Relaxed crystal structures

LiSnP (R-3m), relaxed in r2SCAN+rVV10:
{"group": "R-3m", "cell": {"a": 4.076, "c": 25.496}, "sites": [["Li", "6c", 0, 0, 0.198], ["Sn", "6c", 0, 0, 0.3777], ["P", "6c", 0, 0, 0.0971]]}

LiSnP (P63mc), relaxed in r2SCAN+rVV10:
{"group": "P6_3mc", "cell": {"a": 3.833, "c": 10.41}, "sites": [["Sn", "2a", 0, 0, 0], ["P", "2b", "1/3", "2/3", 0.132], ["Li", "2b", "1/3", "2/3", 0.7707]]}

AuSn3Se2 (I4/mmm), relaxed in r2SCAN+rVV10:
{"group": "I4/mmm", "cell": {"a": 4.115, "c": 17.504}, "sites": [["Au", "2a", 0, 0, 0], ["Sn", "2b", 0, 0, 0.5], ["Sn", "4e", 0, 0, 0.1592], ["Se", "4e", 0, 0, 0.3268]]}

AuSn3Se2 (P-3m1), relaxed in r2SCAN+rVV10:
{"group": "P-3m1", "cell": {"a": 4.001, "c": 10.683}, "sites": [["Au", "1a", 0, 0, 0], ["Sn", "1b", 0, 0, 0.5], ["Sn", "2d", "1/3", "2/3", 0.1522], ["Se", "2d", "1/3", "2/3", 0.6673]]}
